Relaxed surfaces of InV3O9 (C2/c)

Miller indices refer to the conventional cell with roughly a = 14.8 Å, b = 7.3 Å, c = 10.6 Å, beta = 126.2°. A slab's termination, or an adsorbate's site, needn't be the most stable one. Unless it was free, the lattice is the bulk crystal's, which may come from another functional.

A (100) slab (4 In, 36 O and 12 V atoms), relaxed in r2SCAN with the first 27 atoms held:
52
Lattice="7.1928 0 0 0 10.3409 0 0 0 26.2561" pbc="T T F"
O 4.66 4.585 6.326
O 2.999 9.203 6.283
O 3.591 2.288 6.891
In 2.649 0.616 7.26
V 4.499 3.614 7.544
O 3.757 6.905 7.596
V 2.874 8.201 7.693
O 0.726 0.841 7.828
O 1.196 7.849 7.963
O 6.048 2.847 8.112
O 6.371 5.8 8.058
O 3.611 4.241 8.946
V 0.15 6.71 8.928
O 3.448 9.566 8.893
V 6.953 1.662 8.954
O 5.911 0.477 9.763
O 1.282 5.647 9.763
O 0.691 2.41 10.085
O 6.502 7.58 10.085
V 2.865 5.088 10.31
V 4.328 10.259 10.31
O 3.384 1.204 10.748
O 3.809 6.374 10.748
O 2.686 4.051 11.589
O 4.507 9.221 11.589
In 1.798 2.119 11.878
In 5.395 7.289 11.878
O 0.832 0.225 12.346
O 6.394 5.469 12.283
O 0.249 3.054 13.012
O 6.892 8.243 13.127
V 6.542 4.358 13.515
O 2.995 1.796 13.56
V 0.609 9.525 13.604
O 4.214 7.139 13.66
O 4.942 3.844 13.942
O 2.128 8.907 14.266
V 3.74 2.765 14.715
O 0.049 5.135 14.939
V 3.326 7.763 14.891
O 6.89 10.223 14.999
O 2.666 3.67 15.459
O 2.554 6.474 15.718
O 4.686 1.707 15.839
O 4.318 8.551 16.016
V 6.324 1.229 16.196
O 0.094 2.466 16.31
V 0.982 5.785 16.296
In 6.231 8.77 16.621
O 0.117 7.167 16.912
O 1.144 4.829 17.526
O 6.388 0.213 17.6

A (100) slab with OH added as an adsorbate (1 H, 4 In, 37 O and 12 V atoms, net moment 1 μB), relaxed in r2SCAN with the first 27 atoms held:
54
Lattice="7.1928 0 0 0 10.3409 0 0 0 26.2561" pbc="T T F"
O 4.66 4.585 6.326
O 2.999 9.203 6.283
O 3.591 2.288 6.891
In 2.649 0.616 7.26
V 4.499 3.614 7.544
O 3.757 6.905 7.596
V 2.874 8.201 7.693
O 0.726 0.841 7.828
O 1.196 7.849 7.963
O 6.048 2.847 8.112
O 6.371 5.8 8.058
O 3.611 4.241 8.946
V 0.15 6.71 8.928
O 3.448 9.566 8.893
V 6.953 1.662 8.954
O 5.911 0.477 9.763
O 1.282 5.647 9.763
O 0.691 2.41 10.085
O 6.502 7.58 10.085
V 2.865 5.088 10.31
V 4.328 10.259 10.31
O 3.384 1.204 10.748
O 3.809 6.374 10.748
O 2.686 4.051 11.589
O 4.507 9.221 11.589
In 1.798 2.119 11.878
In 5.395 7.289 11.878
O 0.995 0.208 12.165
O 6.279 5.34 12.158
O 7.001 8.169 12.932
O 0.347 3.163 13.07
V 0.739 9.454 13.415
V 6.538 4.409 13.492
O 4.345 6.996 13.72
O 2.9 1.869 13.786
O 4.925 3.783 13.979
O 2.289 8.789 14.049
O 7.136 10.208 14.706
V 3.627 2.979 14.78
O 7.125 5.456 14.773
V 3.404 7.74 14.856
O 2.317 4.078 15.047
O 2.534 6.524 15.788
O 4.357 8.655 15.9
O 6.911 2.534 15.985
V 0.816 6.121 16.175
O 4.214 2.329 16.267
In 6.249 9.317 16.325
O 0.075 7.59 16.611
V 5.851 2.168 17.099
O 0.716 5.141 17.427
O 6.023 0.517 17.597
H 6.718 4.001 18.267
O 6.065 3.288 18.424

A (100) slab with OH added as an adsorbate (1 H, 4 In, 37 O and 12 V atoms, net moment 1 μB), relaxed in r2SCAN with the first 27 atoms held:
54
Lattice="7.1928 0 0 0 10.3409 0 0 0 26.2561" pbc="T T F"
O 4.66 4.585 6.326
O 2.999 9.203 6.283
O 3.591 2.288 6.891
In 2.649 0.616 7.26
V 4.499 3.614 7.544
O 3.757 6.905 7.596
V 2.874 8.201 7.693
O 0.726 0.841 7.828
O 1.196 7.849 7.963
O 6.048 2.847 8.112
O 6.371 5.8 8.058
O 3.611 4.241 8.946
V 0.15 6.71 8.928
O 3.448 9.566 8.893
V 6.953 1.662 8.954
O 5.911 0.477 9.763
O 1.282 5.647 9.763
O 0.691 2.41 10.085
O 6.502 7.58 10.085
V 2.865 5.088 10.31
V 4.328 10.259 10.31
O 3.384 1.204 10.748
O 3.809 6.374 10.748
O 2.686 4.051 11.589
O 4.507 9.221 11.589
In 1.798 2.119 11.878
In 5.395 7.289 11.878
O 1.064 0.154 12.189
O 6.23 5.349 12.248
O 0.139 2.964 12.918
O 7.064 8.187 12.9
V 6.501 4.284 13.483
V 0.717 9.48 13.467
O 4.368 7.209 13.736
O 2.817 1.942 13.783
O 4.887 3.796 14.137
O 2.231 8.954 14.234
O 6.912 0.025 14.608
O 0.196 5.034 14.754
V 3.787 2.698 14.891
V 3.411 7.844 14.928
O 2.591 6.515 15.705
O 4.703 1.549 15.792
O 2.669 3.552 15.896
V 6.42 0.982 16.029
V 0.871 6.106 16.046
O 0.028 7.571 15.992
O 4.32 8.632 16.092
O 0.179 2.239 16.186
O 6.532 0.011 17.417
In 5.931 8.384 17.404
O 0.657 5.489 17.489
H 6.231 6.543 19.005
O 5.643 7.309 19.025

A (100) slab with OH added as an adsorbate (1 H, 4 In, 37 O and 12 V atoms, net moment 1 μB), relaxed in r2SCAN with the first 27 atoms held:
54
Lattice="7.1928 0 0 0 10.3409 0 0 0 26.2561" pbc="T T F"
O 4.66 4.585 6.326
O 2.999 9.203 6.283
O 3.591 2.288 6.891
In 2.649 0.616 7.26
V 4.499 3.614 7.544
O 3.757 6.905 7.596
V 2.874 8.201 7.693
O 0.726 0.841 7.828
O 1.196 7.849 7.963
O 6.048 2.847 8.112
O 6.371 5.8 8.058
O 3.611 4.241 8.946
V 0.15 6.71 8.928
O 3.448 9.566 8.893
V 6.953 1.662 8.954
O 5.911 0.477 9.763
O 1.282 5.647 9.763
O 0.691 2.41 10.085
O 6.502 7.58 10.085
V 2.865 5.088 10.31
V 4.328 10.259 10.31
O 3.384 1.204 10.748
O 3.809 6.374 10.748
O 2.686 4.051 11.589
O 4.507 9.221 11.589
In 1.798 2.119 11.878
In 5.395 7.289 11.878
O 0.924 0.244 12.184
O 6.283 5.35 12.223
O 6.924 8.224 13.009
O 0.4 3.177 13.135
V 0.706 9.495 13.446
V 6.56 4.409 13.551
O 2.941 1.822 13.737
O 4.304 6.968 13.678
O 2.272 8.805 13.981
O 4.977 3.709 14.052
V 3.64 2.902 14.777
V 3.389 7.759 14.801
O 7.191 10.26 14.791
O 7.115 5.422 14.854
O 2.341 4.02 15.014
O 2.531 6.572 15.755
O 4.363 8.688 15.812
V 0.844 6.136 16.23
O 4.126 2.179 16.272
In 6.251 9.28 16.326
O 6.807 2.65 16.476
O 0.067 7.583 16.721
V 5.615 2.061 17.328
O 0.896 5.174 17.474
O 5.858 0.394 17.674
O 5.447 3.04 18.797
H 4.88 2.681 19.491

A (100) slab (4 In, 36 O and 12 V atoms), relaxed in r2SCAN with the first 27 atoms held:
52
Lattice="7.1928 0 0 0 10.3409 0 0 0 26.2561" pbc="T T F"
O 4.66 4.585 6.326
O 2.999 9.203 6.283
O 3.591 2.288 6.891
In 2.649 0.616 7.26
V 4.499 3.614 7.544
O 3.757 6.905 7.596
V 2.874 8.201 7.693
O 0.726 0.841 7.828
O 1.196 7.849 7.963
O 6.048 2.847 8.112
O 6.371 5.8 8.058
O 3.611 4.241 8.946
V 0.15 6.71 8.928
O 3.448 9.566 8.893
V 6.953 1.662 8.954
O 5.911 0.477 9.763
O 1.282 5.647 9.763
O 0.691 2.41 10.085
O 6.502 7.58 10.085
V 2.865 5.088 10.31
V 4.328 10.259 10.31
O 3.384 1.204 10.748
O 3.809 6.374 10.748
O 2.686 4.051 11.589
O 4.507 9.221 11.589
In 1.798 2.119 11.878
In 5.395 7.289 11.878
O 6.277 5.359 11.86
O 1.064 0.16 12.288
O 0.128 3.091 12.75
O -0.001 7.998 12.758
V 6.488 4.433 13.197
V 0.739 9.322 13.427
O 3.116 1.932 13.619
O 4.9 4.112 13.811
O 4.278 7.1 13.847
O 0.138 5.495 14.424
O 2.21 8.785 14.363
O 6.826 9.902 14.577
V 3.773 3.032 14.692
O 0.178 2.179 15.144
V 3.318 7.664 15.072
O 2.587 3.886 15.33
O 2.289 6.443 15.91
V 0.617 5.753 16.039
O 4.902 2.505 16.059
O 4.292 8.51 16.201
In 6.234 9.189 16.37
V 6.583 2.361 16.482
O 6.973 7.148 16.579
O 0.104 4.295 16.846
O 6.615 0.76 17.233

A (100) slab (4 In, 36 O and 12 V atoms), relaxed in HSE06+D4 with the first 27 atoms held:
52
Lattice="7.1928 0 0 0 10.3409 0 0 0 26.2561" pbc="T T F"
O 4.66 4.585 6.326
O 2.999 9.203 6.283
O 3.591 2.288 6.891
In 2.649 0.616 7.26
V 4.499 3.614 7.544
O 3.757 6.905 7.596
V 2.874 8.201 7.693
O 0.726 0.841 7.828
O 1.196 7.849 7.963
O 6.048 2.847 8.112
O 6.371 5.8 8.058
O 3.611 4.241 8.946
V 0.15 6.71 8.928
O 3.448 9.566 8.893
V 6.953 1.662 8.954
O 5.911 0.477 9.763
O 1.282 5.647 9.763
O 0.691 2.41 10.085
O 6.502 7.58 10.085
V 2.865 5.088 10.31
V 4.328 10.259 10.31
O 3.384 1.204 10.748
O 3.809 6.374 10.748
O 2.686 4.051 11.589
O 4.507 9.221 11.589
In 1.798 2.119 11.878
In 5.395 7.289 11.878
O 0.803 0.237 12.344
O 6.422 5.488 12.268
O 0.226 3.061 12.958
O 6.918 8.245 13.081
V 6.518 4.345 13.452
O 2.968 1.791 13.568
V 0.619 9.513 13.565
O 4.243 7.147 13.673
O 4.913 3.837 13.796
O 2.161 8.914 14.156
V 3.795 2.748 14.659
V 3.283 7.751 14.836
O 7.172 5.049 14.923
O 6.916 10.156 14.985
O 2.797 3.633 15.482
O 2.427 6.476 15.567
O 4.846 1.743 15.72
O 4.205 8.507 16.026
V 6.424 1.194 16.16
V 0.889 5.799 16.222
O 0.262 2.348 16.303
In 6.116 8.763 16.582
O 0.008 7.161 16.801
O 1.115 4.88 17.45
O 6.365 0.184 17.554
